Relaxed structures: Sr3Pd7Si2

One point defect at a time was put into Sr3Pd7Si2: Si vacancy; Pd vacancy (6-fold site); Sr interstitial. The perfect cell has 36 atoms. Its lattice was held, and the atoms relaxed.

Sr3Pd7Si2 (C2/m), relaxed in PBEsol:
{"group": "C2/m", "cell": {"a": 9.802, "b": 5.659, "c": 8.74, "beta": 111.95}, "sites": [["Pd", "2d", 0, 0.5, 0.5], ["Pd", "4i", 0.0711, 0.5, 0.2175], ["Pd", "8j", 0.177, 0.2521, 0.7832], ["Si", "4i", 0.1676, 0.5, 0.0041], ["Sr", "2a", 0, 0, 0], ["Sr", "4i", 0.1422, 0, 0.4266]]}

A neutral Si vacancy in Sr3Pd7Si2 (C2/m), 36-atom cell, relaxed in PBEsol:
35
Lattice="2.8295 1.6336 8.1067 -8.4885 -4.9008 0 8.4885 -4.9008 0" pbc="T T T"
Si 5.659 -3.343 0.03
Si -5.579 -3.221 0.04
Si -0.066 -3.23 0.03
Pd -1.409 -7.355 1.731
Pd 1.409 -7.339 1.722
Pd -5.651 -4.912 1.722
Pd -0.009 -4.911 1.739
Pd 4.231 -2.453 1.739
Pd 1.414 -2.444 1.731
Pd 5.655 -4.967 1.756
Pd -4.188 -2.418 1.78
Pd -1.474 -2.421 1.756
Sr 0.006 0.003 3.421
Sr -2.827 -4.913 3.46
Sr 2.82 -4.893 3.46
Pd 0.001 -6.55 4.057
Pd -2.815 -1.625 4.08
Pd 2.817 -1.625 4.057
Sr -5.644 -3.258 4.621
Sr 5.672 -3.299 4.633
Sr -0.021 -3.241 4.633
Pd -1.398 -5.738 6.366
Pd 1.395 -5.738 6.362
Pd 4.274 -5.72 6.388
Pd 8.491 -3.316 6.373
Pd -2.817 -3.24 6.388
Pd 2.82 -3.242 6.366
Pd -1.355 -0.782 6.4
Pd 1.374 -0.79 6.373
Pd 4.217 -0.824 6.362
Si 2.814 -4.899 8.067
Sr 5.73 -3.308 8.105
Sr 0.001 -3.186 8.105
Si 5.653 -0.014 8.067
Sr 2.754 1.59 8.082

A neutral Si vacancy in Sr3Pd7Si2 (C2/m), 36-atom cell, relaxed in r2SCAN:
35
Lattice="2.87 1.657 8.1263 -8.6101 -4.9711 0 8.6101 -4.9711 0" pbc="T T T"
Sr 2.934 -5.008 0
Sr -2.87 -4.897 0
Si 5.738 -3.425 0.035
Si -5.631 -3.251 0.049
Si -0.097 -3.26 0.035
Pd -1.429 -7.469 1.7
Pd 1.434 -7.437 1.695
Pd -5.723 -4.982 1.695
Pd -0.019 -4.977 1.711
Pd 1.428 -2.474 1.7
Pd 4.29 -2.499 1.711
Pd 5.735 -5.045 1.77
Pd -1.502 -2.453 1.77
Pd -4.243 -2.45 1.798
Sr 0.016 0.009 3.418
Sr -2.866 -4.996 3.485
Sr 2.851 -4.955 3.485
Pd 0.003 -6.636 4.06
Pd -2.86 -1.651 4.108
Pd 2.864 -1.651 4.06
Sr 5.755 -3.354 4.632
Sr -5.719 -3.302 4.614
Sr -0.027 -3.281 4.632
Pd -1.416 -5.831 6.411
Pd 1.411 -5.827 6.408
Pd 4.344 -5.799 6.44
Pd 8.615 -3.369 6.383
Pd -2.85 -3.281 6.44
Pd 2.853 -3.282 6.411
Pd -1.365 -0.788 6.421
Pd 1.39 -0.797 6.383
Pd 4.269 -0.836 6.408
Si 2.854 -4.968 8.08
Si 5.735 -0.015 8.08
Sr 2.799 1.616 8.09

A neutral Pd vacancy (6-fold site) in Sr3Pd7Si2 (C2/m), 36-atom cell, relaxed in PBEsol:
{"group": "C2/m", "cell": {"a": 9.802, "b": 16.977, "c": 8.74, "beta": 111.95}, "sites": [["Pd", "4h", 0, 0.3335, 0.5], ["Pd", "4i", 0.0705, 0, 0.2135], ["Pd", "8j", 0.0718, 0.3334, 0.2179], ["Pd", "8j", 0.1764, 0.2502, 0.7828], ["Pd", "8j", 0.1771, 0.4158, 0.7825], ["Pd", "8j", 0.1784, 0.0831, 0.7843], ["Si", "4i", 0.1694, 0, 0.0032], ["Si", "8j", 0.1673, 0.3332, 0.003], ["Sr", "2b", 0, 0.5, 0], ["Sr", "4g", 0, 0.1667, 0], ["Sr", "4i", 0.1397, 0.5, 0.4242], ["Sr", "8j", 0.1423, 0.1674, 0.4247]]}

A neutral Pd vacancy (6-fold site) in Sr3Pd7Si2 (C2/m), 36-atom cell, relaxed in r2SCAN:
{"group": "C2/m", "cell": {"a": 9.942, "b": 17.22, "c": 8.776, "beta": 112.19}, "sites": [["Pd", "4h", 0, 0.3335, 0.5], ["Pd", "4i", 0.0695, 0, 0.2101], ["Pd", "8j", 0.0711, 0.3333, 0.2158], ["Pd", "8j", 0.1773, 0.2502, 0.7856], ["Pd", "8j", 0.1779, 0.4157, 0.7856], ["Pd", "8j", 0.1798, 0.0833, 0.7877], ["Si", "4i", 0.1698, 0, 0.0034], ["Si", "8j", 0.1666, 0.3329, 0.0034], ["Sr", "2b", 0, 0.5, 0], ["Sr", "4g", 0, 0.1665, 0], ["Sr", "4i", 0.14, 0.5, 0.4253], ["Sr", "8j", 0.1428, 0.1675, 0.4259]]}

A neutral Sr interstitial in Sr3Pd7Si2 (C2/m), 36-atom cell, relaxed in PBEsol:
37
Lattice="2.8295 1.6336 8.1067 -8.4885 -4.9008 0 8.4885 -4.9008 0" pbc="T T T"
Si 2.514 -8.067 0.049
Sr -2.967 -4.83 0.028
Si -2.79 -1.615 0.033
Sr 8.434 -4.927 0.146
Sr 2.7 -4.828 0.102
Si -0.139 -3.207 0.095
Si 5.436 -3.184 0.088
Si 2.736 -1.655 0.054
Pd -1.379 -7.494 1.642
Pd 4.084 -7.205 1.552
Pd -0.008 -4.931 1.732
Pd -5.785 -4.873 1.765
Pd 5.563 -4.875 1.774
Pd 1.304 -2.418 1.845
Pd -1.573 -2.535 1.902
Pd 4.101 -2.446 1.875
Pd 1.357 -7.339 1.997
Sr -2.412 -5.587 3.29
Sr 2.711 -4.894 3.516
Sr 8.355 -4.934 3.473
Sr -4.106 -3.558 3.966
Pd 5.784 -6.22 4.119
Pd 2.742 -1.541 4.109
Pd -0.087 -6.535 4.155
Sr -0.119 -3.247 4.706
Sr 5.445 -3.351 4.828
Sr 1.952 -8.057 5.131
Pd 4.054 -5.81 6.222
Pd -1.577 -5.646 6.332
Pd 2.741 -3.227 6.426
Pd 1.287 -0.85 6.36
Pd 4.108 -0.769 6.406
Pd 6.939 -5.702 6.522
Pd 1.22 -5.604 6.525
Pd -2.898 -3.225 6.515
Pd 8.113 -3.217 6.518
Si 2.897 -4.944 8.095

A neutral Sr interstitial in Sr3Pd7Si2 (C2/m), 36-atom cell, relaxed in r2SCAN:
37
Lattice="2.87 1.657 8.1263 -8.6101 -4.9711 0 8.6101 -4.9711 0" pbc="T T T"
Sr -3.001 -4.884 0.014
Si -2.853 -1.654 0.042
Si 2.564 -8.145 0.073
Sr 2.743 -4.894 0.126
Si -0.145 -3.243 0.101
Si 5.494 -3.196 0.084
Si 2.798 -1.691 0.075
Sr -0.048 -0.027 0.085
Pd -1.387 -7.617 1.593
Pd 4.141 -7.309 1.592
Pd -0.02 -5.006 1.695
Pd 5.637 -4.936 1.725
Pd -5.858 -4.93 1.757
Pd 1.316 -2.446 1.825
Pd -1.605 -2.584 1.889
Pd 4.144 -2.499 1.888
Pd 1.371 -7.432 1.993
Sr -2.476 -5.708 3.247
Sr 8.444 -5.033 3.441
Sr 2.747 -4.962 3.547
Pd 5.864 -6.266 4.105
Sr -4.094 -3.588 4.069
Pd 2.778 -1.563 4.132
Pd -0.114 -6.615 4.156
Sr -0.125 -3.3 4.703
Sr 5.527 -3.403 4.866
Sr 1.919 -8.198 5.036
Pd 4.12 -5.925 6.24
Pd -1.601 -5.719 6.341
Pd 1.307 -0.857 6.398
Pd 7.041 -5.774 6.544
Pd 2.787 -3.274 6.488
Pd 4.182 -0.786 6.459
Pd 1.25 -5.701 6.558
Pd -2.904 -3.263 6.631
Pd 8.239 -3.257 6.58
Si 2.96 -5.034 8.097
